Relaxed structures: amorphous SiO2/HfO2 with an oxide layer of 75% W and 25% La

Each slab has the added oxide between SiO2 below and HfO2 above. Learned potentials melted, quenched and relaxed it. DFT then relaxed only its middle, for up to 12 steps.

A slab (Hf24La2O117Si24W6), relaxed in r2SCAN:
173
Lattice="10.5 0 0 0 10.5 0 0 0 31" pbc="T T F"
O 1.109 0.936 5.54
O 3.78 10.468 5.461
O 6.567 9.819 5.72
O 9.047 0.356 5.751
O 8.426 7.992 5.878
Si 2.573 0.771 6.221
Si 8.095 9.594 6.252
Si 10.237 1.318 6.375
O 10.096 2.97 6.385
O 6.473 6.124 6.377
Si 5.128 10.182 6.385
O 3.135 2.263 6.559
O 8.878 5.301 6.624
Si 7.968 6.648 6.734
O 5.051 3.951 6.905
O 5.435 1.147 7.067
Si 9.962 4.317 7.347
O 4.681 8.892 7.271
Si 4.541 2.48 7.356
Si 5.628 5.337 7.528
O 0.673 5.413 7.627
O 2.347 10.496 7.657
O 10.433 0.871 7.93
O 8.275 9.634 7.865
O 2.32 7.533 8.045
O 4.578 6.407 8.135
O 7.896 7.128 8.303
Si 3.906 7.888 8.284
Si 0.96 6.769 8.521
O 10.276 7.886 8.508
O 6.603 4.826 8.726
Si 1.273 0.52 8.761
O 9.624 3.639 8.794
Si 8.754 8.41 8.817
O 4.354 2.448 8.962
O 1.881 1.839 9.496
O 4.072 8.476 9.79
Si 3.166 2.65 10.045
O 1.09 6.256 10.043
O 0.958 9.98 9.955
Si 9.184 3.312 10.29
O 2.713 4.185 10.349
O 8.476 8.73 10.315
Si 6.705 4.929 10.361
O 8.346 1.909 10.487
O 8.22 4.503 10.794
O 5.647 3.904 11.026
Si 2.119 5.523 11.04
O 6.425 6.369 11.016
O 0.02 3.135 11.223
O 3.826 2.061 11.407
O 3.3 6.553 11.415
Si 3.766 8.111 11.352
Si 1.108 9.811 11.575
Si 8.731 8.92 11.882
O 2.54 9.094 11.863
Si 7.869 1.374 11.961
Si 5.138 2.776 12.062
O 10.344 8.93 12.128
O 0.92 0.81 12.23
O 5.126 8.2 12.246
O 8.038 10.322 12.196
O 6.373 1.776 12.31
O 1.253 5.271 12.394
Si 0.117 2.177 12.527
Si 6.38 7.139 12.464
O 7.873 7.818 12.665
O 9.023 2.007 12.956
O 4.697 3.417 13.442
O 6.261 6.221 13.772
O 0.574 2.825 13.958
W 1.047 5.6 14.215
O 9.778 5.392 14.445
O 1.24 7.287 14.42
O 2.851 4.952 14.492
O 4.609 0.483 14.598
Si 3.933 3.803 14.795
W 9.677 2.303 15.249
O 9.404 0.564 15.263
O 8.215 3.329 15.364
O 2.131 10.344 15.412
O 3.153 2.54 15.462
La 7.504 5.716 15.538
O 6.933 9.302 15.476
O 5.138 4.324 15.807
W 3.597 0.731 15.948
O 1.111 5.217 16.271
O 0.016 2.383 16.775
O 5.047 1.928 17.022
O 9.733 7.331 16.97
O 4.668 9.888 16.992
W 6.483 9.564 17.104
La 0.508 10.276 17.053
W 0.709 6.517 17.433
W 5.326 3.574 17.616
O 7.479 0.488 17.665
O 6.945 4.543 17.682
O 1.923 7.821 17.674
O 7.019 7.932 17.748
O 2.369 0.846 17.77
O 3.847 4.352 18.166
O 0.663 5.762 19.066
O 6.026 2.849 19.308
O 0.914 9.712 19.431
O 6.189 9.651 19.517
O 0.973 2.691 19.56
O 8.637 6.173 19.639
O 8.725 9.633 19.62
O 8.58 2.666 19.672
O 6.104 6.182 19.651
O 3.48 9.689 19.7
Hf 7.517 0.844 19.791
Hf 2.222 0.949 19.834
O 3.452 2.591 19.82
O 3.167 6.24 19.811
Hf 2.286 4.282 19.912
Hf 7.391 4.49 19.87
Hf 7.334 7.87 19.9
Hf 2.307 8.086 19.876
Hf 10.089 2.662 21.075
Hf 9.998 6.127 21.143
O 0.722 7.794 21.08
Hf 10.084 9.658 21.094
O 6.059 0.989 21.227
Hf 4.876 2.653 21.205
Hf 4.768 6.193 21.151
Hf 4.877 9.716 21.153
O 0.723 0.896 21.308
O 0.755 4.5 21.29
O 5.999 4.388 21.365
O 5.964 7.946 21.401
O 8.728 0.866 21.532
O 3.504 0.878 21.629
O 3.469 4.406 21.588
O 8.704 4.429 21.561
O 8.708 7.901 21.578
O 3.461 7.988 21.609
O 4.62 2.665 23.261
O 9.867 2.664 23.255
O 4.619 6.166 23.262
O 9.87 6.16 23.254
O 4.622 9.661 23.26
O 9.869 9.662 23.255
O 7.34 2.665 23.449
O 7.342 6.168 23.448
O 7.344 9.665 23.449
O 2.094 2.667 23.457
O 2.092 6.168 23.456
O 2.091 9.669 23.457
Hf 3.208 0.917 23.749
Hf 8.457 0.917 23.737
Hf 3.208 4.419 23.746
Hf 8.456 4.416 23.735
Hf 3.206 7.919 23.748
Hf 8.458 7.916 23.736
Hf 0.621 2.666 24.842
Hf 5.874 2.664 24.843
Hf 0.62 6.164 24.842
Hf 5.875 6.166 24.843
Hf 0.619 9.665 24.843
Hf 5.876 9.663 24.843
O 4.582 0.915 25.218
O 9.828 0.916 25.21
O 4.58 4.419 25.218
O 9.827 4.417 25.21
O 4.58 7.921 25.218
O 9.826 7.916 25.21
O 1.767 0.917 25.272
O 7.023 0.915 25.265
O 1.768 4.416 25.27
O 7.021 4.416 25.262
O 1.766 7.916 25.271
O 7.023 7.914 25.266

A slab (Hf24La2O117Si24W6), relaxed in r2SCAN:
173
Lattice="10.5 0 0 0 10.5 0 0 0 31" pbc="T T F"
O 0.8 4.905 5.509
O 2.121 7.28 5.493
O 3.674 9.359 5.798
O 4.831 1.484 5.902
O 0.813 2.128 5.854
O 10.127 7.461 5.864
O 3.021 3.514 5.969
Si 0.868 6.426 6.076
O 6.137 9.443 6.133
Si 1.425 3.586 6.257
O 0.05 10.174 6.267
Si 4.831 10.38 6.376
Si 3.241 7.932 6.464
O 5.405 4.219 6.642
O 4.287 6.705 6.649
Si 4.372 2.923 6.658
Si 9.913 8.779 6.817
O 6.742 6.724 6.885
Si 0.687 0.964 7.004
O 8.355 8.876 7.047
Si 6.857 8.357 7.129
Si 5.452 5.758 7.256
O 2.126 0.716 7.747
O 1.055 6.288 7.695
O 1.073 3.748 7.832
O 2.691 8.242 7.982
O 4.603 10.493 7.969
O 10.264 1.556 8.228
O 4.023 2.496 8.201
O 0.096 8.623 8.28
Si 3.498 0.993 8.599
Si 1.317 7.613 8.585
O 6.269 8.581 8.615
O 5.309 5.519 8.862
Si 0.381 2.865 8.987
O 9.581 3.654 9.534
O 7.217 4.421 10.043
O 1.474 7.203 10.114
O 3.502 0.688 10.179
O 7.867 1.73 10.248
Si 6.135 5.583 10.244
Si 6.197 8.573 10.21
O 1.306 2.601 10.288
Si 8.294 3.297 10.416
O 6.696 7.067 10.605
O 4.65 8.792 10.665
O 7.068 9.75 10.887
Si 3.659 9.941 11.222
Si 7.976 0.51 11.366
O 0.817 4.986 11.397
O 5.182 5.199 11.479
Si 1.489 3.539 11.599
Si 1.324 6.539 11.587
O 9.442 0.055 11.77
O 3.08 3.722 11.829
O 2.274 9.501 11.806
O 8.573 3.49 12.008
O 2.845 6.34 12.24
Si 3.835 5.073 12.304
O 0.385 7.375 12.537
O 4.543 0.036 12.57
O 7.316 1.241 12.724
O 0.914 2.815 12.94
La 0.428 9.525 13.136
Si 7.91 2.665 13.225
O 6.683 3.521 13.853
O 4.264 4.839 13.874
W 4.142 0.499 14.271
O 9.136 2.498 14.27
O 2.474 0.174 14.421
Si 0.185 2.995 14.364
O 4.441 2.292 14.483
Si 5.254 3.73 14.522
O 0.3 4.511 14.991
O 6.409 6.489 15.254
O 0.887 2.047 15.489
O 0.733 7.843 15.503
O 4.938 10.047 15.52
O 10.186 10.313 15.643
O 5.387 4.167 16.049
La 2.57 6.165 16.328
O 8.821 5.674 16.353
O 8.479 8.262 16.404
Si 10.051 4.658 16.479
W 7.246 6.722 16.716
W 10.223 8.677 16.699
O 3.302 8.054 16.823
O 9.577 3.182 16.875
W 10.326 1.385 16.953
O 8.626 1.006 17.454
O 0.635 5.249 17.514
O 6.162 7.928 17.53
O 3.981 2.548 17.642
Hf 4.672 9.26 17.565
W 5.16 3.747 17.863
O 0.298 10.11 17.89
O 6.731 5.443 17.979
O 6.091 0.063 18.077
O 3.849 5.213 18.1
O 0.024 7.647 18.139
O 6.642 2.757 18.211
O 3.334 0.213 18.359
O 0.693 1.82 18.451
Hf 7.385 0.973 19.016
Hf 0.027 6.039 19.483
O 8.499 7.139 19.567
O 1.953 6.829 19.716
O 4.618 9.067 19.719
O 5.209 4.082 19.848
O 1.604 4.414 19.945
O 8.911 4.601 19.886
O 8.778 10.081 19.883
Hf 0.223 0.223 19.983
O 1.806 9.419 19.98
W 3.439 0.043 20.125
Hf 7.117 5.769 20.078
O 5.252 6.595 20.054
Hf 3.457 5.537 20.168
O 4.695 1.272 20.628
O 2.103 1.263 20.741
O 7.228 2.028 20.836
O 10.191 1.965 20.924
O 10.413 7.099 21.264
Hf 8.623 8.45 21.271
Hf 5.452 2.938 21.436
Hf 1.519 3.122 21.367
Hf 8.787 3.292 21.392
Hf 1.721 8.024 21.428
Hf 5.278 8.082 21.457
O 7.107 7.048 21.662
O 3.492 4.011 21.767
O 6.964 4.371 21.838
O 3.449 6.926 21.759
O 6.876 9.502 21.841
O 10.482 9.6 21.815
O 3.517 9.558 21.884
O 10.479 4.298 21.988
O 1.719 3.132 23.515
O 5.216 3.134 23.517
O 8.718 3.128 23.519
O 1.718 8.38 23.531
O 5.217 8.381 23.531
O 8.717 8.377 23.529
O 1.719 0.406 23.718
O 5.221 0.406 23.721
O 8.719 0.401 23.723
O 1.718 5.658 23.716
O 5.224 5.658 23.721
O 8.721 5.656 23.716
Hf 3.47 4.546 24.001
Hf 6.971 4.544 24.004
Hf 10.469 4.543 24.001
Hf 3.469 9.793 24.014
Hf 6.968 9.791 24.016
Hf 10.47 9.791 24.014
Hf 1.72 1.882 25.1
Hf 5.22 1.882 25.102
Hf 8.72 1.877 25.103
Hf 1.72 7.125 25.11
Hf 5.221 7.127 25.112
Hf 8.721 7.124 25.11
O 3.47 0.735 25.531
O 6.97 0.732 25.536
O 10.47 0.734 25.533
O 3.466 3.174 25.472
O 6.965 3.171 25.474
O 10.472 3.172 25.472
O 3.469 5.979 25.53
O 6.975 5.978 25.534
O 10.469 5.978 25.532
O 3.468 8.419 25.486
O 6.965 8.418 25.488
O 10.47 8.419 25.486

A slab (Hf24La2O117Si24W6), relaxed in r2SCAN:
173
Lattice="10.5 0 0 0 10.5 0 0 0 31" pbc="T T F"
O 8.537 1.519 5.499
O 7.627 9.33 5.535
O 7.318 6.586 5.601
O 9.685 7.836 5.731
O 0.241 3.421 5.841
O 8.149 4.062 5.774
O 1.026 5.926 6.005
O 5.529 4.662 6.146
Si 7.677 0.293 6.229
Si 9.214 2.897 6.158
Si 8.112 7.9 6.165
Si 7.079 5.138 6.335
O 2.837 4.144 6.393
Si 1.261 4.443 6.643
Si 0.442 7.311 6.584
O 6.146 0.677 6.663
O 1.574 8.473 6.849
Si 4.309 4.074 7.071
O 4.557 2.524 7.384
O 8.451 0.153 7.647
O 9.367 2.627 7.756
O 7.882 7.853 7.786
O 7.405 5.312 7.927
Si 5.653 1.527 7.982
O 10.353 6.924 8.034
O 3.285 7.091 8.147
Si 2.449 8.462 8.233
O 0.984 4.418 8.262
Si 8.473 1.536 8.516
O 4.376 4.827 8.506
O 7.002 2.208 8.585
O 3.362 9.729 8.581
Si 7.291 6.694 8.775
O 5.745 7.101 8.924
Si 4.351 6.326 9.082
O 5.071 0.81 9.324
Si 0.121 7.435 9.553
O 1.561 8.175 9.563
Si 3.655 0.215 9.824
O 9.087 0.986 9.868
O 2.534 1.377 9.903
Si 0.807 4.534 9.894
O 9.753 8.742 10.048
O 0.374 2.995 10.325
O 0.022 5.954 10.253
O 7.898 6.599 10.266
O 3.925 6.428 10.608
Si 9.716 10.25 10.691
Si 1.376 1.843 10.96
O 2.015 4.723 10.965
O 3.677 9.894 11.244
O 0.567 0.45 11.281
O 8.612 10.06 11.829
Si 7.612 6.321 11.851
O 6.006 9.167 11.886
O 6.048 5.97 12.067
Si 4.451 6.172 12.094
O 2.173 2.508 12.226
O 8.496 5.036 12.306
Si 4.484 9.158 12.441
Si 2.273 4.142 12.48
Si 7.463 9.242 12.569
O 7.931 7.68 12.727
O 3.725 4.895 12.77
O 4.116 7.6 12.868
O 8.734 2.439 13.293
O 0.45 8.254 13.375
Si 8.39 4.049 13.607
O 1.322 4.427 13.742
O 7.298 10.305 13.801
O 6.794 4.024 13.926
O 4.326 9.896 13.886
Si 8.417 1.009 14.079
O 5.17 2.058 14.233
O 9.783 0.143 14.318
O 9.127 4.849 14.846
W 0.008 8.956 14.865
W 4.409 0.696 15.273
W 5.821 3.499 15.431
O 2.784 1.103 15.499
O 7.757 1.545 15.479
O 4.586 4.715 15.486
Hf 0.677 4.54 15.672
O 9.543 7.7 15.739
O 1.501 8.983 15.814
O 10.13 2.635 15.937
La 4.228 7.104 16.023
O 1.87 6.104 16.129
O 6.486 6.793 16.256
O 7.135 4.051 16.512
O 5.177 2.152 16.629
Hf 8.171 5.939 16.645
O 4.943 10.211 16.708
W 9.033 1.59 16.919
O 9.866 0.079 17.005
O 1.787 3.423 17.044
O 10.116 5.248 17.351
La 1.003 7.443 17.783
O 7.477 1.035 18.006
O 3.561 7.643 18.076
O 8.659 7.557 18.218
O 3.909 4.437 18.266
Hf 5.578 1.088 18.419
O 9.435 2.596 18.444
O 3.412 1.612 18.485
W 2.634 3.174 18.588
O 7.898 5.224 18.629
Hf 9.724 4.562 19.413
O 0.805 5.937 19.595
O 5.927 6.631 19.641
O 5.341 9.924 19.625
O 5.837 2.789 19.652
O 0.995 2.938 19.669
W 7.809 6.996 19.697
O 0.108 10.241 19.821
Hf 4.251 8.074 19.94
Hf 4.853 4.809 20.107
Hf 9.565 1.372 20.16
O 2.387 8.502 20.397
O 3.246 3.593 20.5
O 7.73 8.529 20.622
O 8.927 6.083 20.729
O 8.743 3.303 20.778
O 3.531 6.223 20.764
O 7.861 0.83 20.938
O 2.628 0.898 21.372
Hf 6.876 2.711 21.433
Hf 1.546 6.435 21.413
Hf 1.31 9.897 21.36
Hf 6.41 9.913 21.454
Hf 1.837 2.675 21.6
O 5.741 4.397 21.812
O 5.19 8.372 21.82
O 0.152 1.323 21.898
O 0.772 4.606 21.904
O 5.584 1.183 21.974
O 0.448 8.059 21.974
O 1.534 2.866 23.589
O 6.782 2.871 23.569
O 1.533 6.371 23.592
O 6.78 6.375 23.571
O 1.534 9.873 23.591
O 6.779 9.882 23.567
O 4.253 2.873 23.773
O 9.507 2.868 23.777
O 4.25 6.375 23.769
O 9.508 6.372 23.779
O 4.251 9.874 23.77
O 9.507 9.87 23.775
Hf 5.368 8.126 24.05
Hf 0.125 1.119 24.071
Hf 5.37 1.124 24.051
Hf 0.122 4.619 24.074
Hf 5.369 4.624 24.052
Hf 0.123 8.122 24.074
Hf 2.789 2.87 25.171
Hf 8.03 2.869 25.157
Hf 2.789 6.372 25.172
Hf 8.03 6.372 25.158
Hf 2.789 9.872 25.172
Hf 8.03 9.873 25.156
O 1.494 1.124 25.549
O 6.738 1.128 25.528
O 1.492 4.621 25.548
O 6.737 4.626 25.525
O 1.493 8.123 25.549
O 6.738 8.131 25.521
O 3.938 1.121 25.589
O 9.18 1.119 25.59
O 3.936 4.623 25.587
O 9.176 4.619 25.589
O 3.938 8.122 25.588
O 9.178 8.123 25.591

A slab (Hf24La2O117Si24W6), relaxed in r2SCAN:
173
Lattice="10.5 0 0 0 10.5 0 0 0 30" pbc="T T F"
O 0.289 7.352 5.078
O 8.168 8.371 5.077
O 7.539 0.433 5.237
O 5.524 9.154 5.208
O 8.546 5.795 5.286
O 2.95 8.216 5.283
O 7.878 3.098 5.612
Si 9.219 7.242 5.611
Si 7.068 9.426 5.678
O 3.415 0.221 5.939
Si 4.06 9.236 5.938
O 9.895 1.526 6.005
O 10.325 4.081 5.983
Si 1.636 7.568 6.005
Si 8.265 1.59 6.114
O 1.94 2.366 6.132
Si 8.732 4.411 6.105
Si 0.412 2.685 6.548
O 2.099 6.208 6.777
Si 2.875 1.327 6.983
O 9.375 7.399 7.229
O 1.203 8.597 7.194
O 7.112 9.356 7.31
O 4.313 8.902 7.489
O 4.19 2.051 7.628
O 8.316 4.594 7.649
O 7.849 1.303 7.693
O 9.588 9.929 7.942
Si 10.303 8.498 7.992
O 1.874 0.763 8.173
O 0.317 2.795 8.177
O 5.764 4.244 8.178
O 3.12 4.274 8.203
Si 2.657 5.803 8.252
Si 8.041 10.284 8.278
Si 4.426 3.384 8.531
O 3.954 6.67 8.708
Si 7.236 4.725 8.843
Si 4.18 8.254 8.951
Si 0.939 1.642 9.142
O 1.372 5.856 9.231
O 7.03 6.241 9.415
O 10.483 8.088 9.532
O 5.579 8.403 9.721
O 7.675 10.285 9.821
O 2.992 8.785 9.914
O 0.013 0.694 10.063
O 4.474 3.057 10.11
O 8.031 3.969 10.096
O 1.82 2.42 10.256
Si 0.5 6.734 10.264
Si 6.449 7.291 10.507
O 9.659 5.988 10.738
Si 9.091 4.554 11.207
O 7.52 8.187 11.352
Si 2.46 8.471 11.44
Si 7.779 9.794 11.358
Si 4.023 2.487 11.529
O 1.504 7.14 11.451
Si 0.201 0.16 11.615
O 10.47 3.754 11.557
O 5.548 6.495 11.588
O 4.114 0.847 11.709
Si 1.238 2.772 11.746
O 1.443 9.666 11.812
O 9.245 10.067 11.969
O 6.68 0.134 12.216
O 2.738 3.176 12.327
O 3.69 8.168 12.433
O 0.629 1.472 12.484
O 5.34 2.669 12.546
O 8.211 4.719 12.569
Si 5.408 0.964 12.767
W 4.744 6.733 13.309
O 3.438 5.621 13.543
O 5.998 5.55 13.983
O 5.157 0.814 14.322
W 8.039 4.426 14.416
O 10.16 9.81 14.598
O 9.551 3.7 14.691
La 4.486 3.69 14.817
O 4.862 7.809 14.8
O 6.909 3.166 14.905
O 2.183 2.772 15.263
O 2.3 7.383 15.547
O 7.859 8.6 15.537
O 8.101 5.761 15.704
O 8.271 0.619 16.153
O 9.965 7.644 16.15
W 9.53 9.879 16.172
O 3.185 0.505 16.389
La 5.815 0.513 16.472
O 0.34 0.962 16.612
W 1.972 1.715 16.643
O 4.166 5.318 16.693
Hf 4.238 7.337 16.661
W 7.987 7.286 16.818
W 1.152 7.329 16.879
O 4.867 2.659 16.981
O 6.266 7.105 17.219
O 0.795 5.64 17.36
O 0.612 9.145 17.546
O 4.618 9.152 17.531
O 8.374 9.02 17.778
O 2.133 2.952 18.061
O 2.592 7.482 18.09
Hf 4.322 4.069 18.344
O 8.816 6.572 18.385
Hf 0.869 4.355 19.039
O 2.452 0.474 19.06
O 9.624 3.527 19.123
O 5.801 5.067 19.081
O 6.04 0.156 19.185
O 2.797 5.148 19.246
O 9.472 0.593 19.257
Hf 4.01 9.553 19.406
Hf 0.69 9.835 19.53
Hf 7.912 9.651 19.629
O 4.32 2.675 20.046
O 4.526 7.736 20.039
O 7.303 7.875 20.259
O 9.745 8.642 20.258
O 2.179 8.69 20.275
Hf 9.162 6.735 20.394
Hf 9.462 2.143 20.543
O 0.62 5.948 20.506
Hf 2.713 6.72 20.506
O 7.559 2.744 20.575
Hf 5.975 6.318 20.574
Hf 6.015 1.616 20.689
Hf 2.558 1.749 20.684
O 1.066 3.072 20.677
O 4.192 0.289 21.128
O 7.66 0.295 21.234
O 0.806 0.539 21.155
O 7.777 5.519 21.174
O 4.21 5.57 21.274
O 5.978 1.549 22.788
O 9.481 1.547 22.788
O 2.481 1.552 22.789
O 2.474 6.801 22.784
O 5.98 6.798 22.786
O 9.483 6.798 22.786
O 2.479 4.274 22.979
O 5.981 4.272 22.979
O 9.48 4.269 22.975
O 2.481 9.526 22.98
O 5.98 9.522 22.978
O 9.48 9.522 22.977
Hf 0.731 0.142 23.271
Hf 4.231 0.143 23.272
Hf 7.731 0.14 23.27
Hf 0.729 5.392 23.268
Hf 4.23 5.39 23.267
Hf 7.732 5.389 23.268
Hf 2.479 2.807 24.372
Hf 5.98 2.805 24.371
Hf 9.48 2.805 24.37
Hf 2.478 8.055 24.368
Hf 5.979 8.055 24.367
Hf 9.48 8.054 24.369
O 0.73 1.514 24.743
O 4.231 1.515 24.744
O 7.73 1.513 24.74
O 0.729 6.763 24.741
O 4.226 6.765 24.735
O 7.732 6.763 24.738
O 0.728 3.956 24.797
O 4.229 3.957 24.797
O 7.731 3.955 24.798
O 0.729 9.205 24.798
O 4.23 9.205 24.797
O 7.729 9.204 24.797

A slab (Hf24La2O117Si24W6), relaxed in r2SCAN:
173
Lattice="10.5 0 0 0 10.5 0 0 0 31" pbc="T T F"
O 8.62 4.161 5.456
O 5.714 4.137 5.648
O 0.747 5.16 5.614
O 2.702 7.331 5.741
O 5.277 7.773 5.927
O 3.892 2.138 6.075
Si 7.195 4.681 6.126
O 7.341 6.293 6.065
Si 10.064 4.243 6.275
Si 2.022 5.938 6.33
O 3.81 9.864 6.253
O 3.202 4.806 6.364
Si 4.367 3.67 6.498
Si 3.845 8.242 6.495
O 0.061 2.708 6.624
O 7.486 8.92 6.713
Si 6.628 7.547 6.781
O 9.301 0.423 6.894
Si 3.911 0.792 7.034
Si 8.727 9.537 7.545
O 9.757 8.275 7.627
Si 9.943 1.676 7.748
O 7.202 4.192 7.664
O 9.688 4.899 7.726
O 1.394 6.51 7.713
O 2.667 0.768 8.044
O 5.21 1.019 8.029
O 4.679 3.568 8.088
O 3.847 7.892 8.099
O 6.277 7.185 8.348
Si 0.535 7.675 8.433
Si 8.517 4.153 8.583
O 8.979 2.593 8.7
O 1.433 8.998 8.677
O 0.371 0.977 8.88
Si 5.148 2.332 9.016
O 8.257 10.079 8.995
Si 1.675 0.043 9.081
Si 4.896 7.31 9.206
O 6.508 2.678 9.81
O 8.242 5.051 9.848
O 10.456 7.084 9.816
O 4.1 6.045 9.912
O 4.021 2.122 10.145
O 5.347 8.122 10.531
O 2.291 0.008 10.568
Si 8.42 10.139 10.628
O 1.7 5.678 11.135
O 7.731 8.809 11.225
O 9.937 9.993 11.18
O 7.779 0.99 11.282
Si 3.303 5.593 11.256
Si 0.338 6.563 11.293
Si 6.957 2.38 11.357
Si 8.142 5.191 11.438
Si 6.513 7.877 11.646
Si 4.085 2.584 11.694
O 3.795 4.16 11.766
O 7.005 6.324 11.762
O 7.71 3.703 11.929
O 9.611 5.689 11.91
Si 2.601 0.22 12.138
O 5.583 2.23 12.224
O 0.605 7.839 12.239
O 2.93 1.776 12.461
O 3.672 6.539 12.563
Si 0.016 9.334 12.575
O 3.922 9.898 12.597
O 1.32 10.241 12.971
O 5.947 8.339 13.09
O 9.482 2.978 13.839
O 9.556 9.334 13.841
Si 4.899 9.383 13.77
W 3.854 6.58 14.384
O 5.593 10.474 14.672
O 4.001 8.375 14.762
O 5.129 5.546 14.93
O 2.502 5.844 15.17
O 8.101 1.001 15.386
W 9.071 2.607 15.453
O 3.28 2.177 15.599
La 9.917 9.671 15.95
O 1.689 10.195 16.041
O 7.704 3.563 16.108
O 10.296 7.291 16.124
O 10.26 4.268 16.294
Hf 6.37 0.41 16.439
O 10.409 1.769 16.484
W 2.828 0.884 16.711
O 7.871 6.12 16.662
La 3.755 4.298 16.92
W 9.544 5.92 16.979
O 5.866 2.132 17.154
O 6.38 9.018 17.19
O 4.292 10.483 17.166
O 4.231 6.997 17.256
O 8.384 0.075 17.808
O 2.186 1.837 18.096
Hf 0.363 3.066 18.109
Hf 7.053 3.426 18.145
O 1.789 4.565 18.212
W 5.239 8.057 18.236
O 5.477 4.635 18.298
O 9.012 4.056 18.414
O 9.772 6.433 18.686
O 6.257 6.98 19.202
O 10.202 1.533 19.356
O 7.434 1.898 19.46
O 4.262 8.843 19.524
W 8.736 0.236 19.591
O 10.024 9.45 19.885
O 0.325 3.761 20.107
O 3.721 3.783 20.056
O 7.353 9.652 20.107
O 7.169 4.342 20.194
Hf 2.009 4.991 20.28
Hf 9.173 5.136 20.329
Hf 5.27 5.221 20.385
O 3.435 6.4 20.385
O 0.543 6.24 20.948
O 8.557 6.844 21.119
O 8.81 1.223 21.435
O 1.916 1.428 21.419
O 5.385 1.53 21.366
Hf 0.13 2.279 21.517
Hf 7.073 2.546 21.453
Hf 0.006 8.103 21.469
Hf 3.842 8.099 21.495
Hf 3.643 2.438 21.59
O 5.561 6.785 21.646
Hf 7.123 8.185 21.56
O 1.914 8.76 21.865
O 9.019 3.843 21.954
O 2.013 3.975 22.032
O 5.416 3.982 22.017
O 5.373 9.253 22.055
O 8.895 9.101 22.159
O 0.167 2.707 23.649
O 3.665 2.712 23.646
O 7.173 2.707 23.649
O 0.17 7.956 23.657
O 3.669 7.961 23.654
O 7.178 7.956 23.657
O 0.168 5.235 23.85
O 3.67 5.239 23.842
O 7.17 5.235 23.846
O 3.667 10.486 23.846
O 0.165 10.484 23.852
O 7.17 10.482 23.851
Hf 1.919 4.124 24.13
Hf 5.418 4.125 24.13
Hf 8.919 4.122 24.134
Hf 1.916 9.373 24.139
Hf 5.417 9.373 24.138
Hf 8.919 9.37 24.143
Hf 0.166 1.462 25.237
Hf 3.666 1.462 25.231
Hf 7.168 1.459 25.235
Hf 0.169 6.707 25.241
Hf 3.671 6.708 25.236
Hf 7.172 6.706 25.24
O 1.916 2.757 25.605
O 5.415 2.756 25.601
O 8.917 2.755 25.61
O 1.918 8.005 25.613
O 5.42 8.004 25.61
O 8.922 8.003 25.619
O 1.917 0.316 25.661
O 5.415 0.316 25.659
O 8.916 0.314 25.665
O 1.923 5.562 25.658
O 5.419 5.562 25.657
O 8.918 5.56 25.662
